Relaxed structures: Fm-3m Na2O(110) on I-42d CuGaS2(101)

3 cells of Na2O(110) on 2 of CuGaS2(101), with [001] along [010]; the film is strained by +1.3% and −2.9% in the plane and +0.3% along its normal. The learned potential PET-MAD placed the film on the substrate, for up to three pairs of terminations. DFT then relaxed up to 6 Å on each side of the interface, with the rest of the substrate held and the rest of the film rigid, and the same atoms of each slab alone.

The interface (20 Cu, 20 Ga, 60 Na, 30 O and 40 S atoms), relaxed in r2SCAN+rVV10:
170
Lattice="5.3055 0 0 0 11.7306 0 0 0 56" pbc="T T F"
S 3.98 5.031 6.999
S 1.327 10.896 6.999
S 1.266 2.735 7.987
S 3.919 8.601 7.987
Ga 2.272 0.771 8.125
Ga 4.925 6.636 8.125
Ga 2.645 4.394 8.679
Ga 5.298 10.259 8.679
S 4.054 0.371 9.408
S 1.401 6.236 9.408
Cu 0.099 2.175 9.868
Cu 2.752 8.04 9.868
S 3.967 3.873 10.509
S 1.314 9.738 10.509
Cu 5.272 5.646 11.09
Cu 2.62 11.511 11.09
S 1.327 1.569 11.702
S 3.98 7.435 11.702
Ga 2.653 3.332 12.291
Ga 0 9.197 12.291
S 1.324 5.098 12.883
S 3.977 10.964 12.883
Ga 0 0.999 13.474
Ga 2.653 6.865 13.474
S 3.979 2.767 14.068
S 1.326 8.632 14.068
Cu 0 4.532 14.657
Cu 2.653 10.397 14.657
S 1.329 0.433 15.249
S 3.982 6.298 15.249
Cu 2.653 2.199 15.84
Cu 0 8.065 15.84
S 1.326 3.964 16.43
S 3.979 9.83 16.43
Ga 2.653 5.732 17.023
Ga 0 11.597 17.023
S 3.977 1.633 17.615
S 1.324 7.498 17.615
Ga 0 3.399 18.206
Ga 2.653 9.264 18.206
S 3.979 5.166 18.8
S 1.326 11.032 18.8
Cu 2.653 1.066 19.389
Cu 0 6.931 19.389
S 1.329 2.832 19.981
S 3.982 8.698 19.981
Cu 2.653 4.599 20.572
Cu 0 10.464 20.572
S 3.979 0.499 21.162
S 1.326 6.364 21.162
Ga 0 2.266 21.755
Ga 2.653 8.131 21.755
S 3.977 4.032 22.347
S 1.324 9.898 22.347
Ga 0 5.798 22.938
Ga 2.653 11.664 22.938
S 1.326 1.701 23.532
S 3.979 7.566 23.532
Cu 2.653 3.466 24.121
Cu 0 9.331 24.121
S 1.347 5.232 24.706
S 3.986 11.094 24.718
Cu -0.001 1.127 25.315
Cu 2.668 6.995 25.317
S 3.959 2.906 25.86
S 1.364 8.781 25.857
Ga 0 4.633 26.452
Ga 2.691 10.514 26.522
S 4.089 6.461 27.016
S 1.35 0.568 27.066
Ga 2.65 2.384 27.667
Ga 0.163 8.194 27.698
S 1.235 4.124 28.323
S 4.033 9.895 28.318
Cu 4.961 0.193 28.427
Cu 2.434 6.029 28.37
S 3.802 1.785 29.425
S 1.403 7.656 29.504
Cu 3.486 8.336 29.937
Cu 5.066 3.876 29.964
Na 1.041 1.495 31.115
Na 2.975 6.035 31.448
Na 0.444 9.901 31.36
Na 0.279 6.282 31.545
O 4.446 4.327 31.651
O 4.254 8.132 31.653
Na 3.201 10.28 31.697
O 4.724 0.129 31.897
Na 3.712 2.176 31.982
Na 0.594 4.053 33.361
O 1.987 2.17 33.521
O 1.766 6.116 33.451
Na 3.055 8.045 33.53
Na 0.431 8.134 33.515
Na 3.169 4.246 33.565
O 1.867 9.994 33.562
Na 0.666 0.21 33.658
Na 3.278 0.19 33.677
Na 0.51 6.077 35.417
Na 0.571 2.217 35.461
Na 3.23 2.203 35.506
O 4.52 4.148 35.457
Na 3.167 6.119 35.482
O 4.492 8.043 35.481
Na 0.53 9.996 35.501
Na 3.196 9.982 35.504
O 4.546 0.237 35.559
Na 0.54 0.234 37.436
Na 3.193 0.234 37.436
O 1.866 2.189 37.436
Na 0.54 4.144 37.436
Na 3.193 4.144 37.436
O 1.866 6.099 37.436
Na 0.54 8.054 37.436
Na 3.193 8.054 37.436
O 1.866 10.009 37.436
O 4.519 0.234 39.372
Na 0.54 2.189 39.372
Na 3.193 2.189 39.372
O 4.519 4.144 39.372
Na 0.54 6.099 39.372
Na 3.193 6.099 39.372
O 4.519 8.054 39.372
Na 0.54 10.009 39.372
Na 3.193 10.009 39.372
Na 0.54 0.234 41.308
Na 3.193 0.234 41.308
O 1.866 2.189 41.308
Na 0.54 4.144 41.308
Na 3.193 4.144 41.308
O 1.866 6.099 41.308
Na 0.54 8.054 41.308
Na 3.193 8.054 41.308
O 1.866 10.009 41.308
O 4.519 0.234 43.244
Na 0.54 2.189 43.244
Na 3.193 2.189 43.244
O 4.519 4.144 43.244
Na 0.54 6.099 43.244
Na 3.193 6.099 43.244
O 4.519 8.054 43.244
Na 0.54 10.009 43.244
Na 3.193 10.009 43.244
Na 0.547 0.233 45.171
Na 3.193 0.235 45.171
O 1.868 2.188 45.155
Na 0.547 4.143 45.171
Na 3.193 4.145 45.171
O 1.868 6.099 45.155
Na 0.547 8.053 45.171
Na 3.193 8.055 45.171
O 1.868 10.009 45.155
Na 0.535 2.189 47.085
Na 3.196 2.188 47.085
Na 0.535 6.099 47.085
Na 3.196 6.099 47.085
Na 0.535 10.009 47.085
Na 3.196 10.009 47.085
O 4.52 0.233 47.16
O 4.52 4.143 47.16
O 4.52 8.053 47.16
O 1.867 2.19 48.923
O 1.867 6.1 48.923
O 1.867 10.01 48.923
Na 0.632 0.236 49.062
Na 3.106 0.233 49.063
Na 0.632 4.146 49.062
Na 3.106 4.143 49.063
Na 0.632 8.056 49.062
Na 3.106 8.053 49.063

The strained slab of Fm-3m Na2O(110) alone (60 Na and 30 O atoms), relaxed in r2SCAN+rVV10:
90
Lattice="5.3055 0 0 0 11.7306 0 0 0 30.72" pbc="T T F"
Na 0.443 2.189 6.637
Na 3.275 2.193 6.64
Na 0.443 6.099 6.637
Na 3.275 6.103 6.64
Na 0.443 10.009 6.637
Na 3.275 10.013 6.64
O 4.51 0.236 6.778
O 4.51 4.146 6.778
O 4.51 8.057 6.778
O 1.858 2.19 8.54
O 1.858 6.1 8.54
O 1.858 10.01 8.54
Na 0.535 0.235 8.615
Na 3.179 0.236 8.615
Na 0.535 4.145 8.615
Na 3.179 4.146 8.615
Na 0.535 8.055 8.615
Na 3.179 8.056 8.615
O 4.509 0.235 10.545
Na 0.527 2.19 10.529
Na 3.187 2.191 10.529
O 4.509 4.145 10.545
Na 0.527 6.101 10.529
Na 3.187 6.101 10.529
O 4.509 8.055 10.545
Na 0.527 10.011 10.529
Na 3.187 10.011 10.529
Na 0.529 0.235 12.456
Na 3.182 0.235 12.456
O 1.855 2.191 12.456
Na 0.529 4.146 12.456
Na 3.182 4.146 12.456
O 1.855 6.101 12.456
Na 0.529 8.056 12.456
Na 3.182 8.056 12.456
O 1.855 10.011 12.456
O 4.508 0.235 14.392
Na 0.529 2.191 14.392
Na 3.182 2.191 14.392
O 4.508 4.146 14.392
Na 0.529 6.101 14.392
Na 3.182 6.101 14.392
O 4.508 8.056 14.392
Na 0.529 10.011 14.392
Na 3.182 10.011 14.392
Na 0.529 0.235 16.328
Na 3.182 0.235 16.328
O 1.855 2.191 16.328
Na 0.529 4.146 16.328
Na 3.182 4.146 16.328
O 1.855 6.101 16.328
Na 0.529 8.056 16.328
Na 3.182 8.056 16.328
O 1.855 10.011 16.328
O 4.508 0.235 18.264
Na 0.529 2.191 18.264
Na 3.182 2.191 18.264
O 4.508 4.146 18.264
Na 0.529 6.101 18.264
Na 3.182 6.101 18.264
O 4.508 8.056 18.264
Na 0.529 10.011 18.264
Na 3.182 10.011 18.264
Na 0.536 0.235 20.191
Na 3.182 0.236 20.191
O 1.857 2.19 20.175
Na 0.536 4.145 20.191
Na 3.182 4.147 20.191
O 1.857 6.1 20.175
Na 0.536 8.055 20.191
Na 3.182 8.057 20.191
O 1.857 10.01 20.175
Na 0.523 2.191 22.105
Na 3.185 2.19 22.105
Na 0.523 6.101 22.105
Na 3.185 6.1 22.105
Na 0.523 10.011 22.105
Na 3.185 10.011 22.105
O 4.509 0.234 22.18
O 4.509 4.145 22.18
O 4.509 8.055 22.18
O 1.855 2.191 23.943
O 1.855 6.101 23.943
O 1.855 10.012 23.943
Na 0.621 0.237 24.082
Na 3.095 0.234 24.083
Na 0.621 4.147 24.082
Na 3.095 4.144 24.083
Na 0.621 8.058 24.082
Na 3.095 8.055 24.083

The interface (20 Cu, 20 Ga, 60 Na, 30 O and 40 S atoms), relaxed in r2SCAN+rVV10:
170
Lattice="5.3055 0 0 0 11.7306 0 0 0 56" pbc="T T F"
S 3.659 1.563 6.877
S 1.006 7.428 6.877
Cu 5.232 0.267 7.431
Cu 2.58 6.132 7.431
Cu 5.001 2.854 8.083
Cu 2.348 8.719 8.083
S 4.074 4.95 8.383
S 1.421 10.816 8.383
Ga 2.738 0.956 8.834
Ga 0.085 6.821 8.834
S 1.361 2.685 9.54
S 4.013 8.55 9.54
Ga 2.645 4.486 10.129
Ga 5.298 10.351 10.129
S 3.971 0.38 10.713
S 1.318 6.245 10.713
Cu 0.001 2.138 11.29
Cu 2.654 8.004 11.29
S 3.982 3.899 11.89
S 1.329 9.764 11.89
Cu 0 5.665 12.481
Cu 2.653 11.53 12.481
S 1.326 1.565 13.071
S 3.979 7.43 13.071
Ga 2.653 3.332 13.664
Ga 0 9.197 13.664
S 1.324 5.098 14.256
S 3.977 10.964 14.256
Ga 0 0.999 14.847
Ga 2.653 6.865 14.847
S 3.979 2.767 15.441
S 1.326 8.632 15.441
Cu 0 4.532 16.03
Cu 2.653 10.397 16.03
S 1.329 0.433 16.622
S 3.982 6.298 16.622
Cu 2.653 2.199 17.213
Cu 0 8.065 17.213
S 1.326 3.964 17.803
S 3.979 9.83 17.803
Ga 2.653 5.732 18.396
Ga 0 11.597 18.396
S 3.977 1.633 18.988
S 1.324 7.498 18.988
Ga 0 3.399 19.579
Ga 2.653 9.264 19.579
S 3.979 5.166 20.173
S 1.326 11.032 20.173
Cu 2.653 1.066 20.762
Cu 0 6.931 20.762
S 1.329 2.832 21.354
S 3.982 8.698 21.354
Cu 2.653 4.599 21.945
Cu 0 10.464 21.945
S 3.979 0.499 22.534
S 1.326 6.364 22.534
Ga 0 2.266 23.128
Ga 2.653 8.131 23.128
S 3.977 4.032 23.72
S 1.324 9.898 23.72
Ga 0.004 5.815 24.32
Ga 2.679 11.635 24.296
S 1.358 1.683 24.866
S 3.956 7.549 24.937
Cu 2.619 3.479 25.528
Cu 0.018 9.285 25.507
S 4.022 11.091 26.046
S 1.335 5.292 26.104
Cu 0.103 1.081 26.689
Cu 2.745 7.001 26.84
S 4.125 2.907 27.14
S 1.308 8.731 27.302
Ga 2.669 10.484 27.774
Ga 5.252 4.821 27.889
Ga 2.151 2.437 28.062
S 1.317 0.43 28.505
S 4.077 6.561 28.681
Ga 0.15 8.468 29.294
S 1.314 3.926 29.437
S 3.814 9.984 29.615
Na 2.016 6.302 30.686
O 0.886 8.338 30.924
Na 2.701 0.071 31.288
Na 4.937 3.039 31.625
Na 0.018 10.899 31.675
Na 4.827 6.716 31.77
O 0.942 1.175 31.959
Na 2.079 3.117 32.001
O 0.818 4.963 31.991
Na 2.434 8.808 32.655
O 3.62 10.845 33.398
O 3.598 7.031 33.623
Na 4.876 1.127 33.694
O 3.551 3.037 33.684
Na 2.201 5.215 33.698
Na 2.243 1.044 33.793
Na 4.825 4.947 33.784
Na 4.82 8.919 33.826
Na 2.244 10.704 35.45
Na 2.219 7.135 35.521
O 0.89 1.085 35.638
Na 4.882 3.042 35.643
Na 2.208 3.101 35.594
O 0.888 5.04 35.646
Na 4.877 6.948 35.649
O 0.817 8.946 35.64
Na 4.897 10.923 35.653
Na 2.193 1.113 37.553
Na 4.846 1.113 37.553
O 3.52 3.068 37.553
Na 2.193 5.024 37.553
Na 4.846 5.024 37.553
O 3.52 6.979 37.553
Na 2.193 8.934 37.553
Na 4.846 8.934 37.553
O 3.52 10.889 37.553
O 0.867 1.113 39.489
Na 2.193 3.068 39.489
Na 4.846 3.068 39.489
O 0.867 5.024 39.489
Na 2.193 6.979 39.489
Na 4.846 6.979 39.489
O 0.867 8.934 39.489
Na 2.193 10.889 39.489
Na 4.846 10.889 39.489
Na 2.193 1.113 41.425
Na 4.846 1.113 41.425
O 3.52 3.068 41.425
Na 2.193 5.024 41.425
Na 4.846 5.024 41.425
O 3.52 6.979 41.425
Na 2.193 8.934 41.425
Na 4.846 8.934 41.425
O 3.52 10.889 41.425
O 0.867 1.113 43.361
Na 2.193 3.068 43.361
Na 4.846 3.068 43.361
O 0.867 5.024 43.361
Na 2.193 6.979 43.361
Na 4.846 6.979 43.361
O 0.867 8.934 43.361
Na 2.193 10.889 43.361
Na 4.846 10.889 43.361
Na 2.201 1.113 45.287
Na 4.846 1.114 45.288
O 3.521 3.068 45.272
Na 2.201 5.023 45.287
Na 4.846 5.024 45.288
O 3.521 6.978 45.272
Na 2.201 8.933 45.287
Na 4.846 8.935 45.288
O 3.521 10.888 45.272
Na 2.188 3.068 47.202
Na 4.85 3.068 47.202
Na 2.188 6.979 47.202
Na 4.85 6.978 47.202
Na 2.188 10.889 47.202
Na 4.85 10.888 47.202
O 0.868 1.112 47.277
O 0.868 5.022 47.277
O 0.868 8.933 47.277
O 3.52 3.069 49.039
O 3.52 6.979 49.039
O 3.52 10.89 49.039
Na 2.285 1.115 49.179
Na 4.759 1.112 49.18
Na 2.285 5.025 49.179
Na 4.759 5.022 49.18
Na 2.285 8.935 49.179
Na 4.759 8.932 49.18
